Relaxed structures from a DFT study of interstitial Pt inside the layer in free-standing monolayer 1T-PtSe2

They can include metastable forms and reference structures, such as a clean host or a free molecule. Learned potentials proposed many of the starting structures, and made any amorphous part.

A slab (Pt26Se50, charge +1, net moment 1 μB), relaxed in HSE06:
76
Lattice="18.4601 0 0 -9.23 15.9869 0 0 0 19" pbc="T T F"
Se 16.431 1.434 7.97
Se 9.458 13.512 7.971
Se 1.807 1.043 8.116
Se 14.699 4.352 8.143
Se 11.119 10.554 8.143
Se 5.438 1.012 8.241
Se 9.209 1.036 8.203
Se 12.95 1.074 8.175
Se 3.598 4.205 8.238
Se 7.302 4.215 8.206
Se 11.021 4.245 8.157
Se -0.037 4.327 8.221
Se 9.187 7.422 8.157
Se 12.903 7.449 8.162
Se -1.838 7.497 8.23
Se 1.839 7.483 8.223
Se 5.503 7.457 8.202
Se -3.656 10.647 8.231
Se 0.031 10.676 8.227
Se 3.724 10.688 8.191
Se 7.406 10.678 8.175
Se -5.502 13.792 8.223
Se -1.831 13.838 8.224
Se 1.888 13.868 8.192
Se 5.637 13.912 8.161
Pt 8.952 15.826 8.219
Pt 14.859 0.084 9.449
Pt 7.502 12.826 9.449
Pt 11.105 0.016 9.486
Pt 1.728 3.162 9.549
Pt 5.463 3.154 9.531
Pt 9.186 3.179 9.485
Pt 12.887 3.224 9.455
Pt -1.933 3.35 9.499
Pt -3.718 6.441 9.5
Pt -0.004 6.439 9.544
Pt 3.665 6.379 9.513
Pt 7.346 6.366 9.484
Pt 11.044 6.376 9.458
Pt -5.511 9.546 9.5
Pt 9.236 9.549 9.455
Pt -1.813 9.611 9.543
Pt 1.885 9.622 9.515
Pt 5.566 9.609 9.486
Pt -7.295 12.637 9.5
Pt -3.656 12.764 9.546
Pt 0.045 12.808 9.516
Pt 3.768 12.833 9.47
Pt -1.874 15.972 9.515
Pt -5.629 15.903 9.553
Pt 0.28 0.159 10.776
Se 3.593 2.076 10.839
Se 7.343 2.12 10.809
Se 11.062 2.149 10.777
Se 14.734 2.195 10.777
Se 1.826 5.31 10.823
Se 5.507 5.3 10.808
Se 9.2 5.312 10.774
Se 12.887 5.34 10.77
Se -3.671 8.538 10.839
Se 3.729 8.53 10.797
Se 7.392 8.506 10.776
Se 11.068 8.49 10.77
Se 0.044 8.565 10.843
Se -1.79 11.742 10.844
Se 9.268 11.661 10.778
Se 1.93 11.772 10.795
Se 5.634 11.783 10.761
Se -3.719 14.913 10.826
Se 0.022 14.951 10.798
Se 3.792 14.975 10.761
Se -1.887 5.432 10.856
Se -5.469 11.635 10.857
Se 7.424 14.945 10.883
Se -0.227 2.473 11.026
Se -7.201 14.551 11.03

A slab (Pt26Se50, charge +1, net moment 1 μB), relaxed in HSE06:
76
Lattice="18.4601 0 0 -9.23 15.9869 0 0 0 19" pbc="T T F"
Se 16.331 1.45 7.892
Se 9.421 13.418 7.892
Se 5.553 13.864 8.027
Se 12.843 1.107 8.101
Se 11.014 4.265 8.14
Se 14.72 4.347 8.135
Se 9.201 7.406 8.14
Se 7.38 10.569 8.102
Se 11.125 10.574 8.135
Se 9.191 1.054 8.193
Se 7.309 4.22 8.218
Se 5.508 7.433 8.193
Se -1.833 7.487 8.237
Se 1.838 7.473 8.242
Se 12.913 7.455 8.162
Se 3.696 10.65 8.156
Se -3.662 10.656 8.237
Se 0.014 10.666 8.223
Se -1.839 13.842 8.242
Se 1.841 13.863 8.156
Pt 8.69 15.675 8.156
Se 5.462 1.042 8.307
Se 3.634 4.21 8.306
Se 0.013 4.328 8.289
Se -5.476 13.835 8.289
Se 1.626 0.939 8.772
Pt 14.742 0.09 9.305
Pt 7.449 12.722 9.306
Pt 12.876 3.228 9.422
Pt 9.234 9.537 9.422
Pt 3.728 12.81 9.409
Pt 11.076 0.012 9.458
Pt 9.197 3.189 9.485
Pt -1.918 3.322 9.5
Pt -3.714 6.434 9.501
Pt 3.682 6.401 9.542
Pt 7.36 6.37 9.485
Pt 11.053 6.381 9.456
Pt -5.515 9.554 9.501
Pt -1.822 9.606 9.546
Pt 1.871 9.617 9.516
Pt 5.548 9.586 9.458
Pt -7.312 12.665 9.5
Pt 0.034 12.799 9.516
Pt -1.846 15.976 9.542
Pt 5.503 3.177 9.591
Pt -0.003 6.45 9.579
Pt -3.646 12.759 9.579
Pt 1.782 3.266 9.692
Pt -5.512 15.897 9.693
Se 7.604 15.048 10.227
Se 14.706 2.151 10.711
Se 9.216 11.66 10.711
Se 5.597 11.777 10.693
Se 3.768 14.946 10.693
Pt 0.543 0.314 10.845
Se 7.39 2.125 10.844
Se 11.07 2.145 10.758
Se 5.535 5.337 10.844
Se 9.216 5.321 10.779
Se 12.893 5.331 10.764
Se -3.682 8.532 10.84
Se 7.392 8.514 10.759
Se 11.064 8.5 10.765
Se 3.722 8.554 10.808
Se 1.922 11.768 10.783
Se 0.039 14.934 10.808
Se -1.894 5.413 10.865
Se 1.851 5.417 10.898
Se 0.03 8.581 10.861
Se -5.489 11.64 10.865
Se -1.783 11.722 10.861
Se -3.613 14.881 10.898
Se 3.677 2.123 10.972
Se -0.189 2.57 11.108
Se -7.1 14.538 11.108

A slab (Pt26Se50), relaxed in HSE06:
76
Lattice="18.4601 0 0 -9.23 15.9869 0 0 0 19" pbc="T T F"
Se 16.431 1.434 7.951
Se 9.457 13.513 7.95
Se 1.787 1.032 8.108
Se 14.698 4.349 8.147
Se 11.116 10.554 8.146
Pt 8.937 15.818 8.128
Se 5.437 1.014 8.247
Se 9.208 1.044 8.206
Se 12.947 1.078 8.176
Se 3.598 4.202 8.246
Se 7.302 4.216 8.222
Se 11.019 4.246 8.171
Se -0.036 4.315 8.228
Se 9.187 7.42 8.171
Se 12.897 7.446 8.166
Se -1.841 7.491 8.223
Se 1.842 7.476 8.217
Se 5.509 7.453 8.205
Se -3.663 10.647 8.223
Se 0.03 10.675 8.211
Se 3.73 10.687 8.184
Se 7.408 10.674 8.176
Se -5.511 13.799 8.228
Se -1.835 13.844 8.217
Se 1.89 13.874 8.184
Se 5.647 13.918 8.16
Pt 14.877 0.087 9.443
Pt 7.514 12.84 9.443
Pt 11.107 0.015 9.486
Pt 5.457 3.151 9.541
Pt 9.186 3.179 9.498
Pt 12.892 3.221 9.463
Pt -1.926 3.337 9.5
Pt -3.717 6.439 9.5
Pt -0.004 6.433 9.537
Pt 3.664 6.376 9.514
Pt 7.346 6.366 9.498
Pt 11.044 6.376 9.471
Pt -5.512 9.548 9.5
Pt -1.813 9.611 9.53
Pt 1.885 9.622 9.502
Pt 5.567 9.612 9.486
Pt 9.235 9.554 9.462
Pt -7.303 12.649 9.499
Pt -3.661 12.766 9.538
Pt 0.045 12.809 9.503
Pt 3.774 12.837 9.459
Pt -1.877 15.972 9.515
Pt 1.717 3.148 9.557
Pt -5.646 15.9 9.558
Se 3.583 2.07 10.84
Se 7.341 2.113 10.816
Se 11.066 2.143 10.783
Se 14.742 2.188 10.772
Se 1.823 5.314 10.824
Se 5.501 5.301 10.816
Se 9.201 5.312 10.789
Se 12.894 5.34 10.777
Se -3.666 8.541 10.835
Se 3.722 8.535 10.795
Se 7.389 8.512 10.783
Se 11.072 8.496 10.777
Se 0.044 8.568 10.829
Se -1.789 11.741 10.829
Se 9.267 11.673 10.772
Se 1.929 11.771 10.779
Se 5.634 11.786 10.754
Se -3.717 14.909 10.825
Se 0.023 14.943 10.795
Se 3.794 14.973 10.754
Pt 0.296 0.169 10.872
Se -1.885 5.433 10.853
Se -5.468 11.638 10.853
Se 7.445 14.957 10.892
Se -0.227 2.474 11.049
Se -7.2 14.551 11.05

A slab (Pt26Se50, charge -1, net moment 1 μB), relaxed in HSE06:
76
Lattice="18.4601 0 0 -9.23 15.9869 0 0 0 19" pbc="T T F"
Pt 8.748 15.709 7.922
Se 16.274 1.362 8.011
Se 9.316 13.413 8.011
Se 14.676 4.35 8.226
Se 11.106 10.535 8.226
Se 12.916 1.067 8.328
Se 11.013 4.251 8.318
Se 9.188 7.412 8.317
Se 12.897 7.446 8.275
Se -1.832 7.49 8.317
Se -3.66 10.656 8.317
Se 0.043 10.683 8.346
Se 7.382 10.652 8.328
Se 9.226 1.063 8.387
Se 7.327 4.23 8.422
Se 0.028 4.326 8.354
Se 1.876 7.487 8.373
Se 5.534 7.458 8.387
Se 3.733 10.685 8.363
Se -5.47 13.848 8.354
Se -1.808 13.869 8.373
Se 1.89 13.877 8.363
Se 5.622 13.904 8.353
Se 5.505 1.058 8.461
Se 3.668 4.238 8.461
Se 1.684 0.972 8.75
Pt -1.917 3.323 9.537
Pt -7.311 12.665 9.537
Pt 14.818 0.063 9.62
Pt 12.9 3.223 9.588
Pt -3.709 6.435 9.594
Pt 11.059 6.385 9.605
Pt -5.511 9.558 9.594
Pt -1.816 9.61 9.633
Pt 9.241 9.56 9.588
Pt 7.463 12.801 9.62
Pt 11.107 0.012 9.67
Pt 9.211 3.19 9.684
Pt 0.004 6.445 9.657
Pt 3.692 6.412 9.706
Pt 7.368 6.382 9.684
Pt 1.882 9.625 9.664
Pt 5.564 9.613 9.67
Pt -3.646 12.768 9.657
Pt 0.047 12.804 9.664
Pt 3.754 12.825 9.653
Pt -1.831 15.978 9.706
Pt 5.502 3.176 9.763
Pt 1.774 3.251 9.781
Pt -5.528 15.898 9.781
Pt 0.2 0.115 10.491
Se 14.766 2.209 10.872
Se 12.92 5.349 10.893
Se -1.876 5.403 10.925
Se -3.664 8.542 10.931
Se 11.092 8.514 10.893
Se -5.489 11.661 10.925
Se 9.296 11.683 10.872
Se 7.388 2.114 11.027
Se 11.099 2.151 10.952
Se -0.223 2.417 11.045
Se 5.525 5.341 11.027
Se 9.237 5.333 10.964
Se 1.821 5.418 11.018
Se 7.412 8.536 10.952
Se 0.019 8.576 10.96
Se 3.71 8.562 10.987
Se -1.794 11.716 10.96
Se 1.899 11.755 10.963
Se 5.599 11.768 10.957
Se -7.248 14.584 11.046
Se -3.628 14.855 11.018
Se 0.04 14.919 10.987
Se 3.761 14.952 10.957
Se 3.632 2.097 11.064
Se 7.357 14.905 11.078

A slab (Pt26Se50, charge -2, net moment 2 μB), relaxed in HSE06:
76
Lattice="18.4601 0 0 -9.23 15.9869 0 0 0 19" pbc="T T F"
Se 16.395 1.351 7.97
Se 9.367 13.523 7.97
Se 1.887 1.089 8.132
Pt 9.017 15.864 8.065
Se 5.49 1.051 8.239
Se 9.21 1.072 8.204
Se 12.909 1.095 8.168
Se 3.656 4.229 8.239
Se 7.339 4.237 8.238
Se -0.021 4.29 8.23
Se 11.028 4.259 8.199
Se 14.699 4.329 8.157
Se 5.534 7.44 8.204
Se 9.203 7.421 8.199
Se 12.892 7.443 8.178
Se -1.85 7.472 8.202
Se 1.852 7.46 8.2
Se -3.684 10.648 8.202
Se 7.403 10.632 8.167
Se 11.099 10.566 8.157
Se 0.017 10.668 8.175
Se 3.726 10.669 8.167
Se -5.525 13.824 8.23
Se -1.843 13.861 8.2
Se 1.872 13.879 8.167
Se 5.623 13.904 8.17
Pt 11.091 0.009 9.485
Pt 14.826 0.056 9.453
Pt 1.769 3.176 9.548
Pt 5.488 3.169 9.549
Pt 9.201 3.187 9.523
Pt 12.902 3.213 9.483
Pt -1.9 3.291 9.5
Pt -3.709 6.426 9.5
Pt -0.003 6.42 9.517
Pt 3.677 6.387 9.515
Pt 7.36 6.375 9.523
Pt 11.056 6.383 9.502
Pt -5.52 9.562 9.5
Pt -1.825 9.604 9.498
Pt 1.871 9.612 9.477
Pt 5.554 9.601 9.485
Pt 9.233 9.567 9.482
Pt -7.33 12.696 9.5
Pt -3.671 12.775 9.517
Pt 0.03 12.801 9.477
Pt 3.742 12.819 9.451
Pt 7.462 12.811 9.453
Pt -5.595 15.931 9.547
Pt -1.86 15.978 9.515
Se 3.608 2.083 10.831
Se 7.358 2.109 10.833
Se 11.074 2.127 10.8
Se 14.756 2.164 10.77
Se 5.505 5.318 10.833
Se 9.213 5.319 10.825
Se 12.915 5.339 10.798
Se -1.868 5.422 10.843
Se 1.828 5.355 10.832
Se -3.661 8.544 10.821
Se 3.697 8.547 10.796
Se 7.379 8.527 10.799
Se 11.081 8.515 10.798
Se 0.028 8.567 10.801
Se -5.468 11.659 10.843
Se -1.797 11.728 10.801
Se 9.252 11.697 10.77
Se 1.892 11.75 10.762
Se 5.575 11.758 10.761
Se -3.679 14.892 10.832
Se 0.02 14.915 10.796
Se 3.74 14.936 10.761
Pt 0.215 0.124 10.935
Se 7.344 14.898 10.868
Se -0.137 2.465 11.03
Se -7.164 14.636 11.03

A slab (Pt26Se50, charge -2), relaxed in HSE06:
76
Lattice="18.4601 0 0 -9.23 15.9869 0 0 0 19" pbc="T T F"
Se 16.26 1.206 7.642
Se 5.24 14.092 7.642
Se 12.381 1.379 7.845
Se 14.682 4.318 8.062
Se 1.756 13.903 8.062
Se 9.006 1.148 8.198
Se 0.059 4.204 8.16
Se 10.893 4.416 8.198
Se 1.882 7.44 8.211
Se -1.832 7.451 8.217
Se 3.773 10.637 8.161
Se 0.015 10.651 8.217
Se 3.691 4.229 8.317
Se 7.289 4.319 8.319
Se 5.567 7.479 8.317
Se 12.898 7.504 8.348
Se -1.896 13.855 8.348
Se 5.491 1.047 8.398
Se 9.223 7.511 8.399
Se -3.673 10.647 8.439
Se 1.922 0.921 8.457
Se 7.548 10.665 8.457
Se 9.478 13.712 8.562
Se 11.171 10.681 8.658
Se -5.51 13.762 8.658
Pt 7.273 14.985 8.699
Pt 14.303 0.269 8.801
Pt 16.557 3.129 9.283
Pt 3.723 12.873 9.283
Pt 10.924 0.069 9.363
Pt 12.786 3.295 9.363
Pt 0.023 6.344 9.479
Pt -3.664 6.358 9.518
Pt 1.902 9.598 9.479
Pt 0.046 12.784 9.518
Pt 1.825 3.143 9.588
Pt 9.143 3.248 9.554
Pt 3.692 6.395 9.574
Pt -1.769 9.548 9.591
Pt 5.575 9.638 9.589
Pt 5.501 3.203 9.662
Pt 7.362 6.424 9.662
Pt 11.068 6.417 9.654
Pt -1.869 15.983 9.654
Pt -5.433 9.532 9.807
Pt 9.304 9.552 9.832
Pt -3.587 12.73 9.806
Pt -5.466 15.944 9.832
Pt 7.688 12.663 9.886
Pt -8.968 15.788 9.885
Pt -7.257 12.717 10.071
Se 14.645 2.074 10.451
Se 3.681 15.057 10.451
Se -0.14 2.106 10.747
Se 11.028 2.16 10.732
Se -1.819 5.197 10.722
Se 1.973 11.767 10.722
Se 5.49 11.858 10.747
Se 1.822 5.312 10.833
Se 12.967 5.296 10.838
Se 0.098 8.47 10.808
Se 3.695 8.556 10.833
Se 0.051 14.899 10.838
Se 7.375 2.146 10.94
Se 9.214 5.33 10.94
Se 5.499 5.352 10.939
Se -1.664 11.645 10.95
Se 3.661 2.165 10.997
Se -3.533 8.409 10.95
Se 7.34 8.537 10.997
Se 11.178 8.437 11.101
Se -3.563 14.878 11.1
Se 7.702 14.738 11.226
Se -5.157 11.504 11.293
Se 9.413 11.514 11.358
Se -7.11 14.869 11.358

A slab (Pt26Se50, charge +2), relaxed in rev-vdW-DF2:
76
Lattice="18.5935 0 0 -9.2967 16.1024 0 0 0 19" pbc="T T F"
Se 16.237 1.362 7.402
Se 12.973 1.058 8.026
Se 14.868 4.339 8.027
Se 1.865 1.01 8.127
Se 0.066 4.266 8.06
Se 11.11 4.321 8.105
Se -1.849 7.527 8.147
Se 1.854 13.941 8.145
Se 5.636 13.912 8.057
Se 9.356 13.981 8.128
Se 9.255 1.051 8.169
Se 3.685 4.248 8.201
Se 7.387 4.275 8.183
Se 1.859 7.513 8.17
Se 5.561 7.524 8.181
Se 9.289 7.568 8.184
Se 13.014 7.562 8.171
Se -0.001 10.735 8.2
Se 3.72 10.735 8.169
Se 7.46 10.787 8.201
Se 5.44 1.009 8.304
Se -3.721 10.779 8.257
Se 11.143 10.886 8.305
Se -1.899 13.935 8.255
Pt 18.096 0.286 8.354
Se -5.613 13.976 8.387
Pt 14.961 0.028 9.241
Pt 16.753 3.132 9.244
Pt 11.178 0.005 9.441
Pt 13.014 3.221 9.35
Pt 0.002 6.401 9.448
Pt 14.881 6.42 9.444
Pt 3.754 12.9 9.445
Pt 1.822 3.156 9.5
Pt 5.542 3.202 9.55
Pt 9.282 3.221 9.472
Pt 3.709 6.424 9.499
Pt 7.427 6.447 9.493
Pt 11.148 6.454 9.473
Pt -1.852 9.649 9.523
Pt 1.87 9.656 9.503
Pt 5.588 9.679 9.498
Pt 0.015 12.882 9.521
Pt 7.475 12.946 9.499
Pt -5.584 9.682 9.553
Pt 9.295 9.701 9.55
Pt -3.717 12.881 9.644
Pt -1.881 16.097 9.551
Pt -7.457 12.97 9.753
Pt -5.664 16.075 9.753
Se 14.908 2.127 10.608
Se 11.195 2.167 10.738
Se -1.847 5.217 10.693
Se 13.017 5.323 10.739
Se 3.856 15.094 10.69
Pt -8.803 15.82 10.675
Se 7.443 2.161 10.849
Se 1.837 5.317 10.798
Se 5.577 5.366 10.827
Se 9.298 5.366 10.795
Se -3.717 8.541 10.825
Se 0.008 8.535 10.813
Se 3.736 8.579 10.816
Se 7.438 8.589 10.827
Se 1.91 11.829 10.811
Se 5.61 11.854 10.796
Se 0.042 15.052 10.823
Se -0.061 2.126 10.876
Se 3.662 2.19 10.939
Se 11.146 8.575 10.85
Se -1.813 11.782 10.889
Se 9.231 11.837 10.939
Se 7.427 15.094 10.873
Se -5.57 11.763 10.969
Se -3.676 15.046 10.967
Se -6.935 14.738 11.598

A slab (Pt26Se50, charge +1, net moment 1 μB), relaxed in rev-vdW-DF2:
76
Lattice="18.5935 0 0 -9.2967 16.1024 0 0 0 19" pbc="T T F"
Se 16.557 1.439 7.944
Se 9.522 13.617 7.948
Se 1.83 1.057 8.098
Se 13.038 1.084 8.147
Se 11.102 4.275 8.136
Se 14.804 4.382 8.118
Se 9.254 7.476 8.135
Se 12.995 7.503 8.14
Se 11.196 10.629 8.118
Se 7.458 10.748 8.149
Se 5.679 14.011 8.138
Se 5.481 1.021 8.219
Se 9.273 1.044 8.179
Se 3.628 4.239 8.215
Se 7.355 4.246 8.183
Se -0.036 4.355 8.197
Se 1.853 7.535 8.199
Se 5.542 7.508 8.179
Se -1.852 7.55 8.206
Se -3.685 10.725 8.206
Se 0.032 10.754 8.201
Se 3.751 10.764 8.167
Se -5.546 13.895 8.2
Se -1.846 13.94 8.2
Se 1.901 13.968 8.166
Pt 9.027 15.946 8.207
Pt 14.973 0.08 9.446
Pt 11.185 0.016 9.484
Pt 1.742 3.179 9.548
Pt 5.502 3.177 9.531
Pt 9.252 3.201 9.485
Pt 12.982 3.245 9.455
Pt -1.945 3.371 9.499
Pt 3.691 6.425 9.515
Pt 7.398 6.411 9.485
Pt 11.123 6.421 9.459
Pt -3.745 6.487 9.5
Pt -0.004 6.484 9.544
Pt -5.552 9.616 9.5
Pt 9.301 9.618 9.455
Pt -1.826 9.681 9.54
Pt 1.899 9.691 9.515
Pt 5.606 9.678 9.485
Pt -7.351 12.73 9.5
Pt -3.685 12.858 9.545
Pt 0.045 12.902 9.515
Pt 3.795 12.926 9.468
Pt 7.555 12.924 9.45
Pt -1.889 16.086 9.516
Pt -5.677 16.022 9.554
Pt 0.271 0.155 10.793
Se 7.395 2.134 10.834
Se 11.143 2.163 10.8
Se 14.843 2.207 10.799
Se 5.546 5.338 10.833
Se 9.265 5.349 10.798
Se 1.839 5.354 10.85
Se 12.982 5.377 10.794
Se 3.755 8.594 10.821
Se 7.444 8.567 10.8
Se 11.148 8.552 10.794
Se 9.333 11.747 10.802
Se 1.941 11.857 10.817
Se 5.669 11.864 10.784
Se 0.024 15.058 10.82
Se 3.816 15.081 10.781
Se 3.618 2.092 10.861
Se -1.899 5.473 10.881
Se -3.699 8.599 10.859
Se 0.043 8.627 10.864
Se -5.507 11.72 10.882
Se -1.805 11.828 10.864
Se -3.742 15.018 10.852
Se 7.467 15.045 10.901
Se -0.224 2.484 11.05
Se -7.26 14.662 11.056

A slab (Pt26Se50), relaxed in rev-vdW-DF2:
76
Lattice="18.5935 0 0 -9.2967 16.1024 0 0 0 19" pbc="T T F"
Se 16.559 1.434 7.918
Se 9.522 13.621 7.917
Se 1.813 1.047 8.088
Se 13.034 1.088 8.145
Se 11.1 4.277 8.149
Se 14.805 4.378 8.121
Se 9.255 7.474 8.149
Se 12.991 7.5 8.143
Se 11.194 10.632 8.12
Se 7.459 10.744 8.145
Se 5.685 14.017 8.13
Pt 9.022 15.942 8.133
Se 5.477 1.023 8.228
Se 9.271 1.053 8.182
Se 3.626 4.233 8.226
Se 7.357 4.247 8.198
Se -0.032 4.34 8.206
Se -1.854 7.542 8.199
Se 1.856 7.528 8.193
Se 5.548 7.503 8.181
Se -3.692 10.726 8.199
Se 0.03 10.753 8.185
Se 3.756 10.763 8.157
Se -5.555 13.906 8.208
Se -1.85 13.946 8.194
Se 1.902 13.974 8.157
Pt 14.989 0.081 9.436
Pt 7.565 12.941 9.437
Pt 11.187 0.015 9.481
Pt 5.497 3.174 9.545
Pt 9.252 3.202 9.498
Pt 12.986 3.241 9.46
Pt -1.935 3.352 9.499
Pt 3.69 6.422 9.516
Pt 7.399 6.412 9.498
Pt 11.124 6.422 9.471
Pt -3.743 6.483 9.499
Pt -0.003 6.477 9.538
Pt -5.553 9.618 9.498
Pt 9.3 9.625 9.46
Pt -1.828 9.68 9.526
Pt 1.898 9.691 9.5
Pt 5.607 9.681 9.482
Pt -7.361 12.749 9.499
Pt -3.689 12.861 9.538
Pt 0.044 12.901 9.5
Pt 3.8 12.929 9.454
Pt -1.891 16.087 9.517
Pt 1.732 3.163 9.561
Pt -5.694 16.022 9.564
Se 7.395 2.129 10.842
Se 11.147 2.156 10.805
Se 14.852 2.198 10.791
Se 5.541 5.34 10.841
Se 9.267 5.35 10.813
Se 12.989 5.376 10.799
Se 0.042 8.629 10.849
Se 3.749 8.6 10.817
Se 7.441 8.575 10.805
Se 11.15 8.56 10.799
Se -1.803 11.825 10.849
Se 9.329 11.762 10.791
Se 1.94 11.855 10.8
Se 5.671 11.87 10.772
Se 0.025 15.05 10.817
Se 3.818 15.079 10.772
Pt 0.277 0.156 10.863
Se 3.611 2.087 10.869
Se 1.838 5.359 10.853
Se -1.897 5.47 10.877
Se -3.694 8.602 10.855
Se -5.508 11.723 10.877
Se -3.737 15.014 10.854
Se 7.484 15.056 10.912
Se -0.223 2.478 11.079
Se -7.261 14.665 11.083

A slab (Pt26Se50, charge -1, net moment 3 μB), relaxed in rev-vdW-DF2:
76
Lattice="18.5935 0 0 -9.2967 16.1024 0 0 0 19" pbc="T T F"
Se 16.515 1.364 7.972
Se 9.438 13.62 7.974
Se 1.92 1.108 8.116
Se 13.004 1.1 8.144
Se 14.802 4.364 8.128
Se 11.18 10.638 8.129
Se 7.454 10.711 8.144
Se 5.531 1.055 8.212
Se 9.276 1.071 8.179
Se -0.024 4.336 8.2
Se 3.68 4.263 8.211
Se 7.389 4.266 8.2
Se 11.109 4.288 8.163
Se -1.86 7.533 8.187
Se 1.862 7.521 8.186
Se 5.566 7.498 8.178
Se 9.268 7.476 8.162
Se 12.991 7.501 8.153
Se -3.703 10.725 8.187
Se 0.019 10.746 8.171
Se 3.746 10.748 8.154
Se -5.555 13.914 8.202
Se -1.852 13.955 8.186
Se 1.884 13.973 8.153
Se 5.655 13.999 8.15
Pt 9.085 15.98 8.181
Pt 11.169 0.009 9.486
Pt 14.917 0.055 9.461
Pt 1.791 3.212 9.54
Pt 5.533 3.195 9.54
Pt 9.266 3.209 9.51
Pt 12.988 3.239 9.476
Pt -1.925 3.335 9.499
Pt 3.704 6.435 9.516
Pt 7.412 6.42 9.51
Pt 11.134 6.428 9.489
Pt -3.738 6.474 9.501
Pt -0.003 6.474 9.526
Pt -5.559 9.628 9.501
Pt 9.299 9.628 9.476
Pt -1.837 9.674 9.513
Pt 1.884 9.683 9.493
Pt 5.593 9.668 9.487
Pt -7.372 12.767 9.502
Pt -3.692 12.863 9.526
Pt 0.031 12.893 9.493
Pt 3.764 12.908 9.462
Pt 7.506 12.89 9.461
Pt -5.62 16.047 9.542
Pt -1.872 16.093 9.516
Pt 0.212 0.123 10.818
Se 7.412 2.13 10.849
Se 11.149 2.148 10.817
Se 14.852 2.189 10.8
Se 5.551 5.355 10.849
Se 9.278 5.357 10.832
Se 13 5.377 10.814
Se -3.695 8.602 10.849
Se 0.028 8.626 10.84
Se 3.731 8.605 10.824
Se 7.435 8.581 10.817
Se 11.157 8.57 10.815
Se -1.812 11.814 10.84
Se 1.908 11.837 10.803
Se 5.617 11.84 10.791
Se 9.321 11.767 10.801
Se 0.021 15.031 10.824
Se 3.765 15.047 10.79
Se 3.642 2.103 10.852
Se 1.843 5.391 10.858
Se -1.884 5.464 10.872
Se -5.506 11.739 10.873
Se -3.707 15.003 10.858
Se 7.378 14.994 10.885
Se -0.142 2.482 11.027
Se -7.219 14.739 11.028

A slab (Pt26Se50, charge -2, net moment 2 μB), relaxed in r2SCAN+rVV10:
76
Lattice="18.4222 0 0 -9.2111 15.9541 0 0 0 19" pbc="T T F"
Se 16.372 1.347 7.949
Se 9.352 13.504 7.947
Se 1.88 1.086 8.105
Se 12.881 1.093 8.142
Se 14.665 4.324 8.131
Se 11.078 10.537 8.129
Se 3.718 10.648 8.144
Se 7.387 10.609 8.141
Se 1.87 13.85 8.144
Se 5.617 13.879 8.144
Pt 9.005 15.835 8.088
Se 5.477 1.048 8.219
Se 9.189 1.068 8.18
Se 3.645 4.22 8.22
Se 7.321 4.227 8.211
Se -0.021 4.283 8.21
Se 11.004 4.25 8.173
Se 1.847 7.445 8.181
Se 5.52 7.424 8.181
Se 9.182 7.404 8.173
Se 12.866 7.428 8.155
Se -1.845 7.457 8.182
Se -3.675 10.627 8.181
Se 0.019 10.647 8.157
Se -5.513 13.794 8.208
Se -1.84 13.831 8.18
Pt 3.736 12.793 9.449
Pt 11.069 0.01 9.483
Pt 14.802 0.057 9.453
Pt 1.762 3.164 9.548
Pt 5.476 3.162 9.55
Pt 9.18 3.179 9.519
Pt 12.875 3.206 9.479
Pt -1.897 3.286 9.501
Pt -3.702 6.413 9.499
Pt -0.002 6.408 9.521
Pt 3.669 6.373 9.516
Pt 7.344 6.36 9.519
Pt 11.032 6.369 9.498
Pt -5.508 9.541 9.499
Pt 9.214 9.546 9.478
Pt -1.82 9.585 9.501
Pt 1.868 9.594 9.479
Pt 5.543 9.581 9.483
Pt -7.314 12.668 9.499
Pt -3.663 12.748 9.52
Pt 0.031 12.775 9.479
Pt 7.45 12.791 9.452
Pt -5.59 15.898 9.547
Pt -1.857 15.945 9.516
Se 11.051 2.123 10.818
Se 14.724 2.161 10.791
Se 9.193 5.308 10.842
Se 12.887 5.327 10.817
Se -3.654 8.526 10.843
Se 3.692 8.531 10.818
Se 7.365 8.509 10.818
Se 11.057 8.497 10.816
Se 0.029 8.551 10.826
Se -1.792 11.704 10.825
Se 1.89 11.728 10.787
Se 5.566 11.735 10.78
Se 9.233 11.671 10.79
Se 0.023 14.886 10.818
Se 3.734 14.907 10.78
Pt 0.209 0.12 10.915
Se 3.596 2.075 10.856
Se 7.342 2.104 10.855
Se 1.825 5.347 10.858
Se 5.493 5.306 10.855
Se -1.866 5.417 10.87
Se -5.453 11.63 10.868
Se -3.669 14.861 10.857
Se 7.333 14.869 10.894
Se -0.14 2.45 11.053
Se -7.159 14.607 11.051
